Relaxed structures: F-43m ZnS(110) on R-3m RbDyO2(10-14)

4 cells of ZnS(110) on 3 of RbDyO2(10-14), with [1-10] along [20-2-1]; the film is strained by +0.2% and −3.2% in the plane and +1.6% along its normal. The learned potential PET-MAD placed the film on the substrate, for up to three pairs of terminations. DFT then relaxed up to 6 Å on each side of the interface, with the rest of the substrate held and the rest of the film rigid, and the same atoms of each slab alone.

The interface (24 Dy, 48 O, 24 Rb, 40 S and 40 Zn atoms), relaxed in r2SCAN+rVV10:
176
Lattice="0 7.6131 0 -10.3993 0 0 0 0 51.84" pbc="T T F"
Rb -8.658 4.134 6.582
Rb -5.191 4.134 6.582
Rb -1.725 4.134 6.582
O -6.937 6.509 6.869
O -3.47 6.509 6.869
O -0.004 6.509 6.869
Dy -8.668 0.283 7.13
Dy -5.202 0.283 7.13
Dy -1.736 0.283 7.13
O -6.935 1.851 7.238
O -3.469 1.851 7.238
O -0.003 1.851 7.238
O -8.668 0.466 9.306
O -5.201 0.466 9.306
O -1.735 0.466 9.306
Dy -6.934 2.004 9.514
Dy -3.468 2.004 9.514
Dy -0.001 2.004 9.514
Rb -10.396 5.701 9.519
Rb -6.93 5.701 9.519
Rb -3.464 5.701 9.519
O -8.668 3.46 9.799
O -5.201 3.46 9.799
O -1.735 3.46 9.799
O -6.933 2.028 11.852
O -3.466 2.028 11.852
O 0 2.028 11.852
Dy -8.666 3.528 12.101
Dy -5.2 3.528 12.101
Dy -1.733 3.528 12.101
Rb -8.666 7.334 12.101
Rb -5.2 7.334 12.101
Rb -1.733 7.334 12.101
O -6.933 5.027 12.351
O -3.466 5.027 12.351
O 0 5.027 12.351
O -8.666 3.607 14.405
O -5.2 3.607 14.405
O -1.733 3.607 14.405
Rb -6.933 1.3 14.655
Rb -3.466 1.3 14.655
Rb 0 1.3 14.655
Dy -6.933 5.106 14.655
Dy -3.466 5.106 14.655
Dy 0 5.106 14.655
O -8.666 6.606 14.905
O -5.2 6.606 14.905
O -1.733 6.606 14.905
O -6.933 5.185 16.959
O -3.466 5.185 16.959
O 0 5.185 16.959
Rb -8.666 2.878 17.209
Rb -5.2 2.878 17.209
Rb -1.733 2.878 17.209
Dy -8.666 6.685 17.209
Dy -5.2 6.685 17.209
Dy -1.733 6.685 17.209
O -6.933 0.571 17.458
O -3.466 0.571 17.458
O 0 0.571 17.458
O -8.666 6.763 19.512
O -5.2 6.763 19.512
O -1.733 6.763 19.512
Dy -6.933 0.65 19.762
Dy -3.466 0.65 19.762
Dy 0 0.65 19.762
Rb -6.933 4.456 19.762
Rb -3.466 4.456 19.762
Rb 0 4.456 19.762
O -8.666 2.149 20.012
O -5.2 2.149 20.012
O -1.733 2.149 20.012
O -3.456 0.731 22.038
O -10.387 0.72 22.066
O -6.949 0.727 22.052
Dy -8.668 2.226 22.325
Dy -5.194 2.171 22.299
Dy -1.727 2.182 22.346
Rb -5.171 6.045 22.304
Rb -8.665 6.064 22.339
Rb -1.791 6.107 22.513
O -6.951 3.712 22.588
O -3.437 3.706 22.586
O -10.393 3.777 22.713
O -5.182 2.228 24.54
O -8.678 2.281 24.576
O -1.71 2.27 24.584
Dy -6.839 3.728 24.829
Dy -3.527 3.737 24.766
O -5.186 5.169 24.816
Rb -6.932 0.006 24.866
Rb -10.337 0.04 25.032
Dy -10.386 3.668 24.951
O -1.849 5.138 25.432
Rb -3.641 7.586 25.642
O -8.567 5.054 25.678
Zn -1.821 5.187 27.393
Zn -7.793 5.226 27.46
S -0.702 3.205 27.744
S -6.26 3.341 27.652
S -6.259 7.053 27.762
S -0.835 7.181 27.868
Zn -7.183 1.407 28.285
Zn -1.896 1.448 28.388
S -3.443 5.189 29.421
Zn -4.92 3.435 29.554
Zn -4.897 6.971 29.61
S -3.696 1.41 29.695
S -8.729 5.215 29.654
Zn -10.03 3.357 29.783
Zn -10.057 7.06 29.823
S -8.796 1.398 29.854
Zn -2.367 5.195 31.517
Zn -2.329 1.401 31.614
S -6.121 3.325 31.577
S -1.016 3.307 31.628
Zn -7.466 5.204 31.605
S -6.122 7.086 31.601
Zn -7.399 1.401 31.686
S -1.035 7.096 31.661
S -8.772 1.397 33.54
S -3.572 1.397 33.54
Zn -10.085 3.3 33.54
Zn -4.885 3.3 33.54
S -8.772 5.203 33.54
S -3.572 5.203 33.54
Zn -10.085 7.106 33.54
Zn -4.885 7.106 33.54
Zn -7.485 1.397 35.469
Zn -2.285 1.397 35.469
S -6.172 3.3 35.469
S -0.973 3.3 35.469
Zn -7.485 5.203 35.469
Zn -2.285 5.203 35.469
S -6.172 7.106 35.469
S -0.973 7.106 35.469
S -8.772 1.397 37.398
S -3.572 1.397 37.398
Zn -10.085 3.3 37.398
Zn -4.885 3.3 37.398
S -8.772 5.203 37.398
S -3.572 5.203 37.398
Zn -10.085 7.106 37.398
Zn -4.885 7.106 37.398
Zn -7.485 1.397 39.328
Zn -2.285 1.397 39.328
S -6.172 3.3 39.327
S -0.973 3.3 39.327
Zn -7.485 5.203 39.328
Zn -2.285 5.203 39.328
S -6.172 7.106 39.327
S -0.973 7.106 39.327
Zn -10.074 3.307 41.228
Zn -4.874 3.307 41.228
Zn -10.074 7.113 41.228
Zn -4.874 7.113 41.228
S -8.754 1.403 41.276
S -3.555 1.403 41.276
S -8.754 5.21 41.276
S -3.555 5.21 41.276
S -6.178 3.311 43.153
S -0.978 3.311 43.153
S -6.178 7.117 43.153
S -0.978 7.117 43.153
Zn -7.498 1.407 43.266
Zn -2.299 1.407 43.266
Zn -7.498 5.214 43.266
Zn -2.299 5.214 43.266
Zn -9.71 3.313 44.685
Zn -4.511 3.313 44.685
Zn -9.71 7.12 44.685
Zn -4.511 7.12 44.685
S -8.671 1.409 45.249
S -3.471 1.409 45.249
S -8.671 5.215 45.249
S -3.471 5.215 45.249

The strained slab of F-43m ZnS(110) alone (40 S and 40 Zn atoms), relaxed in r2SCAN+rVV10:
80
Lattice="0 7.6131 0 -10.3993 0 0 0 0 30.72" pbc="T T F"
S -6.058 3.299 6.543
S -0.859 3.298 6.542
S -6.058 7.105 6.542
S -0.859 7.103 6.543
Zn -7.096 1.396 7.107
Zn -1.897 1.395 7.107
Zn -7.097 5.202 7.107
Zn -1.899 5.201 7.107
Zn -10.085 3.295 8.528
Zn -4.885 3.295 8.528
Zn -10.085 7.102 8.529
Zn -4.886 7.102 8.528
S -8.763 1.392 8.643
S -3.564 1.392 8.643
S -8.764 5.199 8.643
S -3.564 5.199 8.643
S -6.141 3.291 10.521
S -0.942 3.292 10.521
S -6.142 7.098 10.521
S -0.942 7.099 10.521
Zn -7.46 1.389 10.567
Zn -2.26 1.389 10.567
Zn -7.46 5.195 10.567
Zn -2.26 5.196 10.567
S -8.761 1.382 12.468
S -3.561 1.382 12.468
Zn -10.074 3.285 12.469
Zn -4.874 3.285 12.469
S -8.761 5.188 12.468
S -3.561 5.188 12.468
Zn -10.074 7.092 12.469
Zn -4.874 7.092 12.469
Zn -7.474 1.382 14.398
Zn -2.274 1.382 14.398
S -6.161 3.285 14.397
S -0.962 3.285 14.397
Zn -7.474 5.188 14.398
Zn -2.274 5.188 14.398
S -6.161 7.092 14.397
S -0.962 7.092 14.397
S -8.761 1.382 16.326
S -3.561 1.382 16.326
Zn -10.074 3.285 16.327
Zn -4.874 3.285 16.327
S -8.761 5.188 16.326
S -3.561 5.188 16.326
Zn -10.074 7.092 16.327
Zn -4.874 7.092 16.327
Zn -7.474 1.382 18.256
Zn -2.274 1.382 18.256
S -6.161 3.285 18.256
S -0.962 3.285 18.256
Zn -7.474 5.188 18.256
Zn -2.274 5.188 18.256
S -6.161 7.092 18.256
S -0.962 7.092 18.256
S -8.743 1.388 20.205
S -3.544 1.388 20.205
Zn -10.062 3.292 20.156
Zn -4.863 3.292 20.156
S -8.743 5.195 20.205
S -3.544 5.195 20.205
Zn -10.062 7.099 20.156
Zn -4.863 7.099 20.156
S -6.167 3.296 22.081
S -0.967 3.296 22.081
S -6.167 7.103 22.081
S -0.967 7.103 22.081
Zn -7.487 1.393 22.195
Zn -2.288 1.393 22.195
Zn -7.487 5.199 22.195
Zn -2.288 5.199 22.195
Zn -9.699 3.298 23.614
Zn -4.5 3.298 23.614
Zn -9.699 7.105 23.614
Zn -4.5 7.105 23.614
S -8.659 1.394 24.178
S -3.46 1.394 24.178
S -8.659 5.201 24.178
S -3.46 5.201 24.178
